Relaxed structures from a DFT study of MoO(acac)2(OH) adsorbed on Mo(321)

They can include metastable forms and reference structures, such as a clean host or a free molecule. Learned potentials proposed many of the starting structures, and made any amorphous part.

A slab (C10H15Mo100O6), relaxed in rev-vdW-DF2 with the first 45 atoms held:
131
Lattice="13.6343 0 0 -5.9991 12.2436 0 0 0 27.5" pbc="T T F"
Mo 0 0 6
Mo 2.363 1.36 6
Mo 4.727 2.721 6
Mo 7.09 4.081 6
Mo 9.453 5.442 6
Mo -1.818 6.802 6
Mo 0.545 8.162 6
Mo 2.909 9.523 6
Mo 5.272 10.883 6
Mo 9.271 0.291 6.841
Mo 11.635 1.652 6.841
Mo 0.364 3.012 6.841
Mo 2.727 4.373 6.841
Mo 5.09 5.733 6.841
Mo 7.453 7.093 6.841
Mo -3.818 8.454 6.841
Mo -1.454 9.814 6.841
Mo 0.909 11.175 6.841
Mo 4.908 0.583 7.683
Mo 7.272 1.943 7.683
Mo 9.635 3.304 7.683
Mo -1.636 4.664 7.683
Mo 0.727 6.025 7.683
Mo 3.09 7.385 7.683
Mo 5.454 8.745 7.683
Mo 7.817 10.106 7.683
Mo -3.454 11.466 7.683
Mo 0.545 0.875 8.525
Mo 2.909 2.235 8.525
Mo 5.272 3.595 8.525
Mo 7.635 4.956 8.525
Mo 9.998 6.316 8.525
Mo -1.272 7.677 8.525
Mo 1.091 9.037 8.525
Mo 3.454 10.397 8.525
Mo 5.817 11.758 8.525
Mo 9.817 1.166 9.366
Mo 12.18 2.526 9.366
Mo 0.909 3.887 9.366
Mo 3.272 5.247 9.366
Mo 5.636 6.608 9.366
Mo 7.999 7.968 9.366
Mo -3.272 9.328 9.366
Mo -0.909 10.689 9.366
Mo 1.454 12.049 9.366
Mo 3.095 0.11 10.208
Mo 5.464 1.467 10.223
Mo 7.826 2.83 10.221
Mo 10.182 4.199 10.22
Mo -1.088 5.557 10.22
Mo 1.273 6.905 10.176
Mo 3.646 8.278 10.225
Mo 6.004 9.634 10.22
Mo -5.263 10.996 10.216
Mo -0.698 8.567 11.047
Mo 12.398 0.412 11.064
Mo 1.123 1.779 11.066
Mo 3.488 3.14 11.062
Mo 5.863 4.487 11.065
Mo 8.205 5.867 11.073
Mo -3.061 7.23 11.067
Mo 1.645 9.936 11.057
Mo 4.011 11.31 11.072
Mo -0.358 11.554 11.847
Mo 7.998 0.718 11.905
Mo 10.386 2.075 11.915
Mo -0.887 3.425 11.896
Mo 1.47 4.791 11.857
Mo 3.832 6.119 11.874
Mo 6.173 7.487 11.948
Mo 8.543 8.868 11.918
Mo -2.701 10.219 11.891
Mo 3.667 0.969 12.735
Mo -0.532 6.417 12.725
Mo 1.854 7.773 12.712
Mo 6.005 2.347 12.772
Mo 8.365 3.707 12.794
Mo 10.722 5.066 12.771
Mo 4.223 9.146 12.788
Mo 6.547 10.534 12.775
Mo -4.687 11.858 12.772
Mo 3.94 3.99 13.444
Mo 12.913 1.243 13.482
Mo 1.615 2.622 13.472
Mo 6.401 5.355 13.537
Mo 8.751 6.695 13.481
Mo -2.568 8.087 13.46
Mo 4.569 12.187 13.471
Mo 2.239 10.788 13.562
Mo -0.212 9.406 13.654
Mo 10.918 2.899 14.245
Mo -0.365 4.232 14.19
Mo -4.557 9.688 14.242
Mo 6.159 0.184 14.291
Mo 8.579 1.532 14.256
Mo 2.008 5.658 14.312
Mo -2.178 11.164 14.338
Mo 4.32 6.93 14.373
Mo 6.807 8.401 14.384
Mo 2.197 8.575 15.214
O 0.29 8.828 15.421
O 5.796 5.932 15.553
O 2.35 10.648 15.722
O 4.846 0.004 16.005
O 1.532 6.681 16.029
H 4.689 10.857 16.028
H 8.29 5.172 16.091
H 0.567 6.836 16.137
O 4.085 8.136 16.061
C 7.188 0.498 16.22
C 6.761 6.701 16.178
C 5.332 8.797 16.204
C 5.788 0.969 16.273
H 4.419 2.607 16.258
H 8.007 1.247 16.427
C 1.383 11.324 16.387
C 6.446 8 16.633
H 6.104 3.054 16.659
C 5.217 10.199 16.735
C 5.328 2.287 16.793
C 7.88 5.912 16.798
H 6.215 10.625 16.905
H 8.692 6.572 17.131
H 7.211 8.49 17.241
H -0.298 10.226 17.236
C 0.689 10.62 17.516
H 7.494 5.36 17.675
H 4.65 10.205 17.686
H 1.301 9.765 17.842
H 5.085 2.217 17.869
H 0.555 11.313 18.36

A slab (C10H15Mo100O6), relaxed in rev-vdW-DF2 with the first 45 atoms held:
131
Lattice="13.6343 0 0 -5.9991 12.2436 0 0 0 27.5" pbc="T T F"
Mo 0 0 6
Mo 2.363 1.36 6
Mo 4.727 2.721 6
Mo 7.09 4.081 6
Mo 9.453 5.442 6
Mo -1.818 6.802 6
Mo 0.545 8.162 6
Mo 2.909 9.523 6
Mo 5.272 10.883 6
Mo 9.271 0.291 6.841
Mo 11.635 1.652 6.841
Mo 0.364 3.012 6.841
Mo 2.727 4.373 6.841
Mo 5.09 5.733 6.841
Mo 7.453 7.093 6.841
Mo -3.818 8.454 6.841
Mo -1.454 9.814 6.841
Mo 0.909 11.175 6.841
Mo 4.908 0.583 7.683
Mo 7.272 1.943 7.683
Mo 9.635 3.304 7.683
Mo -1.636 4.664 7.683
Mo 0.727 6.025 7.683
Mo 3.09 7.385 7.683
Mo 5.454 8.745 7.683
Mo 7.817 10.106 7.683
Mo -3.454 11.466 7.683
Mo 0.545 0.875 8.525
Mo 2.909 2.235 8.525
Mo 5.272 3.595 8.525
Mo 7.635 4.956 8.525
Mo 9.998 6.316 8.525
Mo -1.272 7.677 8.525
Mo 1.091 9.037 8.525
Mo 3.454 10.397 8.525
Mo 5.817 11.758 8.525
Mo 9.817 1.166 9.366
Mo 12.18 2.526 9.366
Mo 0.909 3.887 9.366
Mo 3.272 5.247 9.366
Mo 5.636 6.608 9.366
Mo 7.999 7.968 9.366
Mo -3.272 9.328 9.366
Mo -0.909 10.689 9.366
Mo 1.454 12.049 9.366
Mo 3.096 0.119 10.211
Mo 5.453 1.478 10.22
Mo 7.818 2.836 10.226
Mo 10.171 4.2 10.225
Mo -1.096 5.542 10.187
Mo 1.256 6.902 10.235
Mo 3.624 8.257 10.221
Mo 6.012 9.632 10.181
Mo -5.261 10.999 10.207
Mo 12.389 0.417 11.057
Mo 1.131 1.783 11.066
Mo 3.489 3.151 11.069
Mo 5.846 4.505 11.076
Mo 8.206 5.864 11.064
Mo -3.06 7.221 11.081
Mo -0.702 8.575 11.103
Mo 1.638 9.931 11.055
Mo 4.029 11.308 11.072
Mo -0.909 3.407 11.828
Mo 8.017 0.74 11.891
Mo 10.37 2.06 11.909
Mo 1.44 4.774 11.914
Mo 3.796 6.128 11.895
Mo 6.199 7.501 11.917
Mo 8.574 8.868 11.9
Mo -2.703 10.25 11.907
Mo -0.337 11.614 11.876
Mo 10.72 5.003 12.747
Mo 4.217 9.111 12.667
Mo 6.574 10.493 12.747
Mo 3.682 1.003 12.775
Mo 6.022 2.346 12.789
Mo 8.334 3.73 12.791
Mo -0.576 6.357 12.766
Mo -4.714 11.872 12.758
Mo 1.811 7.776 12.901
Mo 12.888 1.285 13.464
Mo 1.644 2.607 13.457
Mo 3.959 4.034 13.49
Mo 6.343 5.36 13.496
Mo 8.682 6.704 13.491
Mo 2.17 10.788 13.476
Mo 4.612 12.071 13.529
Mo -2.612 7.974 13.555
Mo -0.312 9.48 13.553
Mo 10.911 2.884 14.211
Mo -4.539 9.693 14.208
Mo -2.163 11.133 14.249
Mo 6.204 0.165 14.297
Mo 8.565 1.458 14.25
Mo -0.379 4.223 14.311
Mo 4.368 7.003 14.342
Mo 6.706 8.422 14.287
Mo 2.01 5.619 14.434
O 0.84 8.328 14.868
C -1.11 6.813 15.027
O 3.644 10.996 15.099
Mo 2.866 8.967 15.243
H -2.233 6.921 15.252
C -0.495 8.141 15.349
O 2.899 6.931 15.746
C 9.418 0.002 15.784
O 5.077 8.565 15.768
O 0.548 5.239 15.904
C -0.805 5.605 15.887
C 7.957 0.136 16.181
H 11.452 0.086 16.517
H 7.76 1.079 16.724
H 5.193 8.216 16.674
C -0.733 8.683 16.736
H -0.586 9.767 16.773
C 10.424 0.175 16.901
O 1.96 10.072 16.912
H -2.62 5.438 17.019
H -1.775 8.474 17.02
C 1.52 11.265 17.01
C -1.535 5.344 17.176
H 10.316 1.171 17.356
H -1.323 4.329 17.544
H -0.058 8.207 17.47
H 4.279 11.653 17.687
H 5.938 0.144 17.983
H -1.235 6.058 17.965
C 0.656 11.585 18.206
H 0.129 10.695 18.567
H 1.313 11.94 19.02

A slab (C10H15Mo100O6), relaxed in rev-vdW-DF2 with the first 45 atoms held:
131
Lattice="13.6343 0 0 -5.9991 12.2436 0 0 0 27.5" pbc="T T F"
Mo 0 0 6
Mo 2.363 1.36 6
Mo 4.727 2.721 6
Mo 7.09 4.081 6
Mo 9.453 5.442 6
Mo -1.818 6.802 6
Mo 0.545 8.162 6
Mo 2.909 9.523 6
Mo 5.272 10.883 6
Mo 9.271 0.291 6.841
Mo 11.635 1.652 6.841
Mo 0.364 3.012 6.841
Mo 2.727 4.373 6.841
Mo 5.09 5.733 6.841
Mo 7.453 7.093 6.841
Mo -3.818 8.454 6.841
Mo -1.454 9.814 6.841
Mo 0.909 11.175 6.841
Mo 4.908 0.583 7.683
Mo 7.272 1.943 7.683
Mo 9.635 3.304 7.683
Mo -1.636 4.664 7.683
Mo 0.727 6.025 7.683
Mo 3.09 7.385 7.683
Mo 5.454 8.745 7.683
Mo 7.817 10.106 7.683
Mo -3.454 11.466 7.683
Mo 0.545 0.875 8.525
Mo 2.909 2.235 8.525
Mo 5.272 3.595 8.525
Mo 7.635 4.956 8.525
Mo 9.998 6.316 8.525
Mo -1.272 7.677 8.525
Mo 1.091 9.037 8.525
Mo 3.454 10.397 8.525
Mo 5.817 11.758 8.525
Mo 9.817 1.166 9.366
Mo 12.18 2.526 9.366
Mo 0.909 3.887 9.366
Mo 3.272 5.247 9.366
Mo 5.636 6.608 9.366
Mo 7.999 7.968 9.366
Mo -3.272 9.328 9.366
Mo -0.909 10.689 9.366
Mo 1.454 12.049 9.366
Mo 3.099 0.113 10.217
Mo 5.456 1.475 10.222
Mo 7.813 2.833 10.217
Mo 10.18 4.186 10.196
Mo -1.089 5.554 10.204
Mo 1.28 6.919 10.197
Mo 3.641 8.28 10.216
Mo 6.004 9.638 10.221
Mo -5.263 10.999 10.211
Mo 12.388 0.414 11.072
Mo 1.124 1.788 11.066
Mo 3.489 3.155 11.06
Mo 5.847 4.501 11.068
Mo 8.207 5.845 11.052
Mo -3.076 7.215 11.059
Mo -0.719 8.596 11.104
Mo 1.652 9.945 11.081
Mo 4.019 11.295 11.071
Mo 8.015 0.708 11.908
Mo 10.348 2.054 11.86
Mo -0.924 3.398 11.877
Mo 1.472 4.778 11.911
Mo 3.827 6.16 11.91
Mo 6.197 7.5 11.892
Mo 8.562 8.851 11.879
Mo -2.701 10.256 11.926
Mo -0.34 11.59 11.925
Mo 10.75 5.044 12.743
Mo -0.515 6.4 12.697
Mo 3.642 1.006 12.796
Mo 6.005 2.335 12.773
Mo 8.393 3.709 12.768
Mo 1.816 7.777 12.778
Mo 4.209 9.15 12.785
Mo 6.552 10.503 12.755
Mo -4.727 11.875 12.777
Mo 12.838 1.287 13.468
Mo 1.637 2.603 13.476
Mo 3.949 3.988 13.48
Mo 6.315 5.328 13.462
Mo 2.139 10.759 13.491
Mo 4.517 12.18 13.484
Mo 8.672 6.698 13.561
Mo -2.577 7.99 13.563
Mo -0.189 9.369 13.574
Mo 6.162 0.173 14.242
Mo 8.598 1.565 14.227
Mo 4.383 6.983 14.228
Mo -4.587 9.876 14.23
Mo -0.385 4.184 14.31
Mo 1.951 5.643 14.26
Mo 6.787 8.245 14.291
Mo -2.143 11.162 14.271
Mo 10.852 2.977 14.39
O 9.905 7.118 15.248
O -1.187 8.264 15.244
Mo -1.733 6.154 15.3
O -1.898 4.075 15.766
O 0.338 5.701 15.898
C 8.659 7.427 15.889
H -1.688 8.791 15.914
O -3.164 10.029 15.924
C 8.402 8.817 16.31
H 8.37 5.349 16.403
C -4.43 9.998 16.438
H 2.136 3.822 16.652
H -4.584 12.124 16.707
H 2.81 5.447 16.878
C 8.263 6.341 16.867
H 7.453 8.901 16.861
C 0.685 5.33 17.15
H 7.212 6.463 17.165
C -4.891 11.198 17.215
C 2.049 4.737 17.266
O -2.035 6.549 17.309
H 7.65 11.208 17.323
H 8.901 6.386 17.768
H -4.436 11.189 18.221
H 2.301 4.498 18.306
C -0.105 5.534 18.266
C -1.375 6.144 18.333
H 0.328 5.212 19.212
H 10.698 5.713 19.728
C -2.044 6.357 19.661
H -2.391 7.398 19.739
H -1.381 6.129 20.504

A slab (C10H15Mo100O6), relaxed in rev-vdW-DF2 with the first 45 atoms held:
131
Lattice="13.6343 0 0 -5.9991 12.2436 0 0 0 27.5" pbc="T T F"
Mo 0 0 6
Mo 2.363 1.36 6
Mo 4.727 2.721 6
Mo 7.09 4.081 6
Mo 9.453 5.442 6
Mo -1.818 6.802 6
Mo 0.545 8.162 6
Mo 2.909 9.523 6
Mo 5.272 10.883 6
Mo 9.271 0.291 6.841
Mo 11.635 1.652 6.841
Mo 0.364 3.012 6.841
Mo 2.727 4.373 6.841
Mo 5.09 5.733 6.841
Mo 7.453 7.093 6.841
Mo -3.818 8.454 6.841
Mo -1.454 9.814 6.841
Mo 0.909 11.175 6.841
Mo 4.908 0.583 7.683
Mo 7.272 1.943 7.683
Mo 9.635 3.304 7.683
Mo -1.636 4.664 7.683
Mo 0.727 6.025 7.683
Mo 3.09 7.385 7.683
Mo 5.454 8.745 7.683
Mo 7.817 10.106 7.683
Mo -3.454 11.466 7.683
Mo 0.545 0.875 8.525
Mo 2.909 2.235 8.525
Mo 5.272 3.595 8.525
Mo 7.635 4.956 8.525
Mo 9.998 6.316 8.525
Mo -1.272 7.677 8.525
Mo 1.091 9.037 8.525
Mo 3.454 10.397 8.525
Mo 5.817 11.758 8.525
Mo 9.817 1.166 9.366
Mo 12.18 2.526 9.366
Mo 0.909 3.887 9.366
Mo 3.272 5.247 9.366
Mo 5.636 6.608 9.366
Mo 7.999 7.968 9.366
Mo -3.272 9.328 9.366
Mo -0.909 10.689 9.366
Mo 1.454 12.049 9.366
Mo 3.102 0.1 10.221
Mo 5.455 1.477 10.213
Mo 7.826 2.84 10.202
Mo 10.185 4.206 10.216
Mo -1.086 5.561 10.216
Mo 1.285 6.916 10.208
Mo 3.634 8.281 10.217
Mo 6.009 9.637 10.192
Mo -5.267 10.99 10.211
Mo 3.46 3.12 11.022
Mo 12.386 0.423 11.063
Mo 1.112 1.76 11.066
Mo 5.842 4.505 11.081
Mo 8.209 5.876 11.061
Mo -3.051 7.225 11.071
Mo -0.669 8.567 11.067
Mo 1.655 9.948 11.095
Mo 4.001 11.312 11.092
Mo 8.017 0.744 11.908
Mo 10.385 2.084 11.909
Mo -0.889 3.418 11.889
Mo 1.456 4.758 11.851
Mo 3.806 6.123 11.901
Mo 6.176 7.489 11.944
Mo 8.553 8.873 11.915
Mo -2.692 10.212 11.916
Mo -0.323 11.584 11.906
Mo 3.643 0.989 12.739
Mo 5.99 2.379 12.706
Mo 4.167 9.144 12.661
Mo 8.37 3.733 12.767
Mo 10.737 5.073 12.766
Mo -0.479 6.416 12.754
Mo 1.856 7.781 12.81
Mo 6.542 10.493 12.782
Mo -4.698 11.854 12.771
Mo 12.864 1.214 13.484
Mo 1.589 2.588 13.467
Mo 3.944 3.954 13.528
Mo 8.691 6.731 13.485
Mo -2.579 8.049 13.451
Mo 4.552 12.148 13.485
Mo 6.45 5.381 13.557
Mo -0.159 9.385 13.589
Mo 2.191 10.827 13.737
Mo 6.103 0.257 14.201
Mo 8.541 1.643 14.195
Mo 10.91 2.918 14.224
Mo -0.353 4.219 14.224
Mo -4.549 9.705 14.247
Mo 4.346 6.831 14.342
Mo 6.604 8.475 14.306
Mo -2.193 10.989 14.283
Mo 1.915 5.457 14.401
Mo 2.922 8.758 15.255
H 4.611 10.546 15.305
O 3.631 10.713 15.387
O 5.529 5.4 15.462
O 4.963 8.436 15.521
C 4.879 4.167 15.636
O 1.206 11.502 15.676
C -0.699 9.981 15.84
H 6.735 3.102 15.902
C 3.475 4.173 15.988
O 3.024 6.541 15.97
H -0.451 6.6 16.046
C -0.05 8.726 16.061
C -0.1 11.308 16.104
H -1.912 7.612 16.193
H -1.775 9.914 16.16
H 5.26 2.168 16.306
H 3.113 3.204 16.346
C 5.732 3.16 16.36
C 2.628 5.269 16.416
O 1.246 8.677 16.353
C -0.852 7.529 16.488
H 5.846 3.446 17.423
C -0.37 11.897 17.471
H 6.088 0.645 17.575
H -0.801 7.444 17.59
C 1.874 5.231 17.712
H 1.115 6.02 17.75
H -1.45 11.987 17.659
H 1.383 4.255 17.834
H 0.065 11.24 18.247
H 2.567 5.379 18.559

A slab (C10H15Mo100O6), relaxed in rev-vdW-DF2 with the first 45 atoms held:
131
Lattice="13.6343 0 0 -5.9991 12.2436 0 0 0 27.5" pbc="T T F"
Mo 0 0 6
Mo 2.363 1.36 6
Mo 4.727 2.721 6
Mo 7.09 4.081 6
Mo 9.453 5.442 6
Mo -1.818 6.802 6
Mo 0.545 8.162 6
Mo 2.909 9.523 6
Mo 5.272 10.883 6
Mo 9.271 0.291 6.841
Mo 11.635 1.652 6.841
Mo 0.364 3.012 6.841
Mo 2.727 4.373 6.841
Mo 5.09 5.733 6.841
Mo 7.453 7.093 6.841
Mo -3.818 8.454 6.841
Mo -1.454 9.814 6.841
Mo 0.909 11.175 6.841
Mo 4.908 0.583 7.683
Mo 7.272 1.943 7.683
Mo 9.635 3.304 7.683
Mo -1.636 4.664 7.683
Mo 0.727 6.025 7.683
Mo 3.09 7.385 7.683
Mo 5.454 8.745 7.683
Mo 7.817 10.106 7.683
Mo -3.454 11.466 7.683
Mo 0.545 0.875 8.525
Mo 2.909 2.235 8.525
Mo 5.272 3.595 8.525
Mo 7.635 4.956 8.525
Mo 9.998 6.316 8.525
Mo -1.272 7.677 8.525
Mo 1.091 9.037 8.525
Mo 3.454 10.397 8.525
Mo 5.817 11.758 8.525
Mo 9.817 1.166 9.366
Mo 12.18 2.526 9.366
Mo 0.909 3.887 9.366
Mo 3.272 5.247 9.366
Mo 5.636 6.608 9.366
Mo 7.999 7.968 9.366
Mo -3.272 9.328 9.366
Mo -0.909 10.689 9.366
Mo 1.454 12.049 9.366
Mo 3.098 0.114 10.211
Mo 5.459 1.476 10.22
Mo 7.811 2.835 10.21
Mo 10.187 4.18 10.165
Mo -1.081 5.569 10.221
Mo 1.265 6.921 10.224
Mo 3.643 8.276 10.221
Mo 6.008 9.634 10.221
Mo -5.271 10.995 10.216
Mo 12.398 0.411 11.062
Mo 1.124 1.776 11.07
Mo 3.485 3.151 11.072
Mo 5.842 4.503 11.068
Mo 8.221 5.854 11.067
Mo -3.071 7.222 11.058
Mo -0.712 8.593 11.106
Mo 1.661 9.952 11.067
Mo 4.039 11.287 11.056
Mo 10.353 2.035 11.826
Mo 7.982 0.68 11.866
Mo -0.904 3.413 11.89
Mo 1.441 4.8 11.949
Mo 3.83 6.148 11.919
Mo 6.222 7.498 11.92
Mo 8.575 8.854 11.906
Mo -2.752 10.24 11.869
Mo -0.385 11.592 11.91
Mo 3.658 1.034 12.734
Mo 8.382 3.676 12.711
Mo 10.742 5.047 12.692
Mo 6.019 2.301 12.796
Mo 1.852 7.836 12.752
Mo 4.214 9.143 12.767
Mo 6.609 10.476 12.785
Mo -4.688 11.861 12.776
Mo -0.54 6.483 12.868
Mo 2.165 10.845 13.443
Mo 4.522 12.154 13.45
Mo 12.887 1.193 13.485
Mo 1.626 2.613 13.496
Mo 3.959 3.992 13.492
Mo 6.318 5.288 13.47
Mo -0.189 9.512 13.499
Mo 8.692 6.63 13.612
Mo -2.575 8.12 13.561
Mo 4.325 6.932 14.227
Mo 6.762 8.299 14.229
Mo 8.591 1.569 14.318
Mo 10.929 2.804 14.304
Mo -0.412 4.08 14.295
Mo 1.911 5.716 14.264
Mo -2.213 11.111 14.291
Mo 6.249 0.214 14.414
Mo -4.493 9.66 14.384
O -0.168 6.004 14.95
Mo -2.414 5.763 15.061
H 8.802 4.884 15.451
O 9.213 5.77 15.551
H 0.627 9.437 15.608
O -2.386 7.768 15.669
O -1.084 11.707 15.971
O 7.576 1.262 16.114
O 11.591 3.87 16.099
C -1.327 10.344 16.13
C -3.324 8.714 16.155
C -2.734 10.046 16.327
C 8.913 1.133 16.436
C 9.66 2.39 16.398
C 11.119 2.561 16.432
C -0.161 9.452 16.419
H 9.048 3.279 16.587
H -0.474 8.421 16.61
H 2.656 11.284 16.74
H 4.359 11.778 16.722
H -0.513 1.982 16.896
H -3.304 10.754 16.941
H 8.794 7.382 16.983
C 3.353 12.078 17.044
H 11.917 0.718 17.225
C 12.101 1.797 17.267
C 9.418 8.231 17.279
H 0.387 9.847 17.294
H 8.771 9.053 17.621
H -3.591 7.922 18.14
H 3.35 12.145 18.148
H 12.047 2.117 18.324
